Relaxed crystal structures

AgGaS2 (I-42d), relaxed in r2SCAN:
{"group": "I-42d", "cell": {"a": 5.757, "c": 10.396}, "sites": [["Ag", "4a", 0, 0, 0], ["Ga", "4b", 0, 0, 0.5], ["S", "8d", 0.2893, 0.25, 0.125]]}

AgBS2 (I-42d), relaxed in r2SCAN:
{"group": "I-42d", "cell": {"a": 5.497, "c": 8.543}, "sites": [["Ag", "4a", 0, 0, 0], ["B", "4b", 0, 0, 0.5], ["S", "8d", 0.3396, 0.25, 0.125]]}

TlAlS2 (I-42d), relaxed in r2SCAN:
{"group": "I-42d", "cell": {"a": 6.899, "c": 8.467}, "sites": [["Tl", "4a", 0, 0, 0], ["Al", "4b", 0, 0, 0.5], ["S", "8d", 0.3553, 0.25, 0.125]]}

AgScS2 (I-42d), relaxed in r2SCAN:
{"group": "I-42d", "cell": {"a": 5.77, "c": 11.622}, "sites": [["Ag", "4a", 0, 0, 0], ["Sc", "4b", 0, 0, 0.5], ["S", "8d", 0.2678, 0.25, 0.125]]}

CuBSe2 (I-42d), relaxed in r2SCAN:
{"group": "I-42d", "cell": {"a": 5.285, "c": 9.673}, "sites": [["Cu", "4a", 0, 0, 0], ["B", "4b", 0, 0, 0.5], ["Se", "8d", 0.2962, 0.25, 0.125]]}
